Relaxed structures: Fm-3m CaF2(110) on Pmc21 ScAlN2(110) [wurtzite (10-10)]

3 cells of CaF2(110) on 2 of ScAlN2(110), with [1-1-2] along [1-10]; the film is strained by +5.0% and +2.1% in the plane and −3.1% along its normal. The learned potential PET-MAD placed the film on the substrate, for up to three pairs of terminations. DFT then relaxed up to 6 Å on each side of the interface, with the rest of the substrate held and the rest of the film rigid, and the same atoms of each slab alone.

The interface (28 Al, 30 Ca, 60 F, 56 N and 28 Sc atoms), relaxed in r2SCAN+rVV10:
202
Lattice="0 6.7844 0 -9.8678 0 0 0 0 51.2" pbc="T T F"
Sc -7.352 4.677 6.854
Sc -2.418 4.677 6.854
N -5.464 1.122 6.971
N -0.53 1.122 6.971
N -5.371 4.73 7.013
N -0.437 4.73 7.013
Al -7.2 1.223 7.336
Al -2.266 1.223 7.336
Sc -4.944 2.88 7.844
Sc -0.011 2.88 7.844
Al -9.832 6.357 7.82
N -7.933 6.409 7.787
Al -4.899 6.357 7.82
N -2.999 6.409 7.787
N -7.704 2.896 7.949
N -2.77 2.896 7.949
Sc -7.413 6.293 9.814
Sc -2.479 6.293 9.814
N -5.261 6.376 9.783
N -0.327 6.376 9.783
N -5.431 2.754 9.872
N -0.498 2.754 9.872
Al -7.301 2.873 9.866
Al -2.368 2.873 9.866
Al -9.79 1.21 10.746
Al -4.856 1.21 10.746
N -7.898 1.298 10.676
N -2.964 1.298 10.676
N -7.71 4.477 10.834
Sc -4.944 4.517 10.789
N -2.776 4.477 10.834
Sc -0.01 4.517 10.789
Sc -7.404 1.184 12.674
N -5.242 1.225 12.651
Sc -2.47 1.184 12.674
N -0.308 1.225 12.651
Al -7.309 4.495 12.719
Al -2.375 4.495 12.719
N -5.431 4.391 12.778
N -0.497 4.391 12.778
Al -9.776 2.847 13.645
Al -4.842 2.847 13.645
N -7.898 2.951 13.586
N -2.964 2.951 13.586
N -7.709 6.117 13.713
N -2.775 6.117 13.713
Sc -4.937 6.158 13.69
Sc -0.003 6.158 13.69
N -5.242 2.852 15.547
N -0.308 2.852 15.547
Sc -7.404 2.81 15.57
Sc -2.47 2.81 15.57
Al -7.309 6.121 15.616
Al -2.375 6.121 15.616
N -5.431 6.018 15.674
N -0.497 6.018 15.674
Al -9.776 4.473 16.541
Al -4.842 4.473 16.541
N -7.898 4.577 16.483
N -2.964 4.577 16.483
N -7.709 0.959 16.61
Sc -4.937 1 16.586
N -2.775 0.959 16.61
Sc -0.003 1 16.586
N -5.242 4.478 18.443
N -0.308 4.478 18.443
Al -7.309 0.963 18.512
Al -2.375 0.963 18.512
Sc -7.404 4.436 18.467
Sc -2.47 4.436 18.467
N -5.431 0.86 18.57
N -0.497 0.86 18.57
Al -9.776 6.1 19.437
Al -4.842 6.1 19.437
N -7.898 6.203 19.379
N -2.964 6.203 19.379
N -7.709 2.585 19.506
Sc -4.937 2.627 19.483
N -2.775 2.585 19.506
Sc -0.003 2.627 19.483
N -5.258 6.144 21.337
N -0.315 6.149 21.347
Al -7.312 2.601 21.4
Al -2.398 2.61 21.385
Sc -7.42 6.121 21.38
Sc -2.49 6.11 21.382
N -5.435 2.523 21.47
N -0.511 2.505 21.454
Al -9.77 0.983 22.341
Al -4.859 0.974 22.342
N -7.9 1.093 22.325
N -2.981 1.093 22.288
N -7.727 4.229 22.321
N -2.826 4.227 22.31
Sc -0.005 4.287 22.299
Sc -4.971 4.313 22.357
N -5.291 0.981 24.249
Al -7.388 4.293 24.209
Al -2.438 4.25 24.2
N -0.3 1.04 24.287
Sc -2.461 1.074 24.278
N -0.558 4.145 24.255
Sc -7.482 0.985 24.367
N -5.498 4.296 24.377
Al -4.939 2.655 25.043
N -2.699 5.931 25.005
Al -9.705 2.692 25.081
N -7.952 5.878 25.069
N -3.111 2.817 25.166
Sc -0.159 5.874 25.179
N -7.899 2.838 25.296
Sc -4.707 5.99 25.27
F -5.343 2.626 26.839
F -0.539 2.741 26.801
Ca -7.269 4.95 27.059
F -9.808 5.391 27.266
F -4.995 5.592 27.271
Ca -3.099 2.99 27.411
Ca -0.039 0.814 27.82
F -2.303 0.954 27.808
F -7.767 0.266 28.08
F -2.455 4.34 29.119
F -7.566 4.147 29.158
Ca -6.642 1.856 29.299
F -4.253 2.138 29.279
Ca -3.446 6.544 29.327
F -9.274 2.143 29.432
Ca -0.112 4.323 29.407
F -0.869 6.466 29.568
F -5.644 6.692 29.695
F -7.611 0.873 31.208
F -2.613 0.902 31.19
F -5.912 3.132 31.169
Ca -3.433 3.123 31.195
F -1.026 3.17 31.212
F -9.073 5.345 31.224
F -4.142 5.292 31.207
Ca -6.691 5.379 31.172
Ca -0.119 0.907 31.291
F -9.152 2.019 33.072
Ca -6.701 2.001 33.072
F -4.248 1.985 33.071
F -7.538 4.246 33.071
F -2.574 4.28 33.072
Ca -0.122 4.263 33.072
F -5.863 6.542 33.072
Ca -3.411 6.524 33.072
F -0.959 6.508 33.071
F -7.538 0.854 34.93
F -2.574 0.888 34.93
Ca -0.122 0.871 34.93
F -5.863 3.15 34.93
Ca -3.411 3.132 34.93
F -0.959 3.115 34.93
F -9.152 5.411 34.93
Ca -6.701 5.393 34.93
F -4.248 5.377 34.93
F -9.152 2.019 36.788
Ca -6.701 2.001 36.788
F -4.248 1.985 36.788
F -7.538 4.246 36.788
F -2.574 4.28 36.788
Ca -0.122 4.263 36.788
F -5.863 6.542 36.788
Ca -3.411 6.524 36.788
F -0.959 6.508 36.788
F -7.538 0.854 38.647
F -2.574 0.888 38.647
Ca -0.122 0.871 38.647
F -5.863 3.15 38.647
Ca -3.411 3.132 38.647
F -0.959 3.115 38.647
F -9.152 5.411 38.647
Ca -6.701 5.393 38.647
F -4.248 5.377 38.647
F -9.15 2.016 40.516
Ca -6.701 2.001 40.474
F -4.245 1.987 40.516
F -7.535 4.249 40.516
F -2.571 4.277 40.516
Ca -0.122 4.262 40.474
F -5.861 6.538 40.516
Ca -3.411 6.524 40.474
F -0.956 6.51 40.516
F -7.543 0.845 42.34
F -2.568 0.893 42.339
F -0.964 3.107 42.34
F -5.857 3.155 42.339
F -9.146 5.416 42.339
F -4.253 5.368 42.34
Ca -0.122 0.868 42.457
Ca -3.411 3.13 42.457
Ca -6.7 5.391 42.457
Ca -6.698 1.997 44.053
Ca -0.12 4.259 44.053
Ca -3.409 6.52 44.053
F -4.303 1.914 44.228
F -9.092 2.082 44.235
F -7.593 4.175 44.228
F -2.514 4.343 44.235
F -1.014 6.436 44.228
F -5.803 6.605 44.235

The strained slab of Fm-3m CaF2(110) alone (30 Ca and 60 F atoms), relaxed in r2SCAN+rVV10:
90
Lattice="0 6.7844 0 -9.8678 0 0 0 0 30.24" pbc="T T F"
F -7.805 0.962 6.766
F -2.73 1.126 6.764
F -1.226 3.224 6.766
F -6.019 3.387 6.764
F -4.516 5.485 6.766
F -9.309 5.649 6.764
Ca -0.333 1.044 6.924
Ca -3.623 3.305 6.924
Ca -6.912 5.567 6.924
Ca -6.912 2.175 8.531
Ca -0.334 4.437 8.531
Ca -3.623 6.698 8.531
F -9.36 2.199 8.639
F -4.464 2.152 8.639
F -7.753 4.414 8.639
F -2.781 4.461 8.639
F -6.071 6.722 8.639
F -1.175 6.675 8.639
F -7.751 1.031 10.466
Ca -0.334 1.045 10.504
F -2.785 1.06 10.466
F -6.074 3.321 10.466
Ca -3.623 3.307 10.504
F -1.172 3.292 10.466
F -9.363 5.583 10.466
Ca -6.913 5.568 10.504
F -4.462 5.554 10.466
F -9.365 2.194 12.333
Ca -6.913 2.176 12.333
F -4.461 2.16 12.332
F -7.75 4.421 12.332
Ca -0.335 4.438 12.333
F -2.786 4.455 12.333
F -6.075 6.717 12.333
Ca -3.624 6.699 12.333
F -1.172 6.683 12.332
F -7.75 1.029 14.191
Ca -0.335 1.045 14.191
F -2.786 1.063 14.191
F -6.075 3.324 14.191
Ca -3.624 3.307 14.191
F -1.172 3.29 14.191
F -9.365 5.586 14.191
Ca -6.913 5.568 14.191
F -4.461 5.552 14.191
F -9.365 2.194 16.049
Ca -6.913 2.176 16.049
F -4.461 2.16 16.049
F -7.75 4.421 16.049
Ca -0.335 4.438 16.049
F -2.786 4.455 16.049
F -6.075 6.717 16.049
Ca -3.624 6.699 16.049
F -1.172 6.683 16.049
F -7.75 1.029 17.908
Ca -0.335 1.045 17.908
F -2.786 1.063 17.908
F -6.075 3.324 17.908
Ca -3.624 3.307 17.908
F -1.172 3.29 17.908
F -9.365 5.586 17.908
Ca -6.913 5.568 17.908
F -4.461 5.552 17.908
Ca -6.913 2.175 19.735
Ca -0.335 4.437 19.735
Ca -3.624 6.698 19.735
F -9.362 2.191 19.777
F -4.458 2.162 19.777
F -7.747 4.423 19.777
F -2.784 4.452 19.777
F -6.073 6.713 19.777
F -1.169 6.685 19.777
F -7.755 1.02 21.601
F -2.781 1.068 21.6
F -6.07 3.33 21.6
F -1.177 3.282 21.601
F -4.466 5.543 21.601
F -9.359 5.591 21.6
Ca -0.335 1.043 21.718
Ca -3.624 3.305 21.718
Ca -6.913 5.566 21.718
Ca -6.911 2.172 23.314
Ca -0.332 4.434 23.314
Ca -3.622 6.695 23.314
F -4.516 2.088 23.489
F -9.305 2.257 23.496
F -7.805 4.35 23.489
F -2.727 4.518 23.496
F -1.227 6.611 23.489
F -6.016 6.78 23.496
